Relaxed crystal structures

PbMg2O4 (Imma), relaxed in r2SCAN:
{"group": "Imma", "cell": {"a": 6.424, "b": 6.172, "c": 8.692}, "sites": [["Mg", "4e", 0, 0.25, 0.1155], ["Mg", "4b", 0, 0, 0.5], ["Pb", "4d", 0.25, 0.25, 0.75], ["O", "8h", 0, -0.0058, 0.2576], ["O", "8i", 0.2701, 0.25, -0.0063]]}

MgCd3O4 (R-3m), relaxed in r2SCAN:
{"group": "R-3m", "cell": {"a": 3.228, "c": 32.221}, "sites": [["Mg", "3a", 0, 0, 0], ["Cd", "3b", 0, 0, 0.5], ["Cd", "6c", 0, 0, 0.2536], ["O", "6c", 0, 0, 0.1232], ["O", "6c", 0, 0, 0.3684]]}

MgCd2O3 (P-3m1), relaxed in r2SCAN:
{"group": "P-3m1", "cell": {"a": 3.195, "c": 16.026}, "sites": [["Mg", "2d", "1/3", "2/3", 0.074], ["Cd", "2c", 0, 0, 0.2353], ["Cd", "2d", "1/3", "2/3", 0.5882], ["O", "1a", 0, 0, 0], ["O", "2d", "1/3", "2/3", 0.8554], ["O", "2d", "1/3", "2/3", 0.3234], ["O", "1b", 0, 0, 0.5]]}

MgCd2O3 (C2/m), relaxed in HSEsol:
{"group": "C2/m", "cell": {"a": 5.521, "b": 9.558, "c": 5.55, "beta": 109.52}, "sites": [["Mg", "4g", 0, 0.168, 0], ["Cd", "2b", 0, 0.5, 0], ["Cd", "2c", 0, 0, 0.5], ["Cd", "4h", 0, 0.6652, 0.5], ["O", "4i", 0.2256, 0, 0.2334], ["O", "8j", 0.2525, 0.324, 0.2279]]}
